Relaxed crystal structures

PbS (P63/mmc), relaxed in r2SCAN:
{"group": "P6_3/mmc", "cell": {"a": 4.127, "c": 7.34}, "sites": [["S", "2c", "1/3", "2/3", 0.25], ["Pb", "2a", 0, 0, 0]]}

SnS (P63/mmc), relaxed in r2SCAN:
{"group": "P6_3/mmc", "cell": {"a": 3.982, "c": 7.277}, "sites": [["S", "2c", "1/3", "2/3", 0.25], ["Sn", "2a", 0, 0, 0]]}

PbO (P63/mmc), relaxed in r2SCAN:
{"group": "P6_3/mmc", "cell": {"a": 3.573, "c": 6.471}, "sites": [["O", "2c", "1/3", "2/3", 0.25], ["Pb", "2a", 0, 0, 0]]}

SrPt (P63/mmc), relaxed in r2SCAN:
{"group": "P6_3/mmc", "cell": {"a": 4.85, "c": 5.411}, "sites": [["Sr", "2c", "1/3", "2/3", 0.25], ["Pt", "2a", 0, 0, 0]]}

NaAu (P63/mmc), relaxed in r2SCAN:
{"group": "P6_3/mmc", "cell": {"a": 4.689, "c": 5.337}, "sites": [["Na", "2c", "1/3", "2/3", 0.25], ["Au", "2a", 0, 0, 0]]}

BiN (P63/mmc), relaxed in r2SCAN:
{"group": "P6_3/mmc", "cell": {"a": 3.527, "c": 6.373}, "sites": [["N", "2c", "1/3", "2/3", 0.25], ["Bi", "2a", 0, 0, 0]]}

BiN (Fm-3m), relaxed in r2SCAN:
{"group": "Fm-3m", "cell": {"a": 5.125}, "sites": [["Bi", "4a", 0, 0, 0], ["N", "4b", 0.5, 0.5, 0.5]]}

AuF (P63/mmc), relaxed in r2SCAN:
{"group": "P6_3/mmc", "cell": {"a": 2.907, "c": 7.593}, "sites": [["Au", "2c", "1/3", "2/3", 0.25], ["F", "2a", 0, 0, 0]]}

PbS (P63/mmc), relaxed in HSE06:
{"group": "P6_3/mmc", "cell": {"a": 4.122, "c": 7.318}, "sites": [["S", "2c", "1/3", "2/3", 0.25], ["Pb", "2a", 0, 0, 0]]}
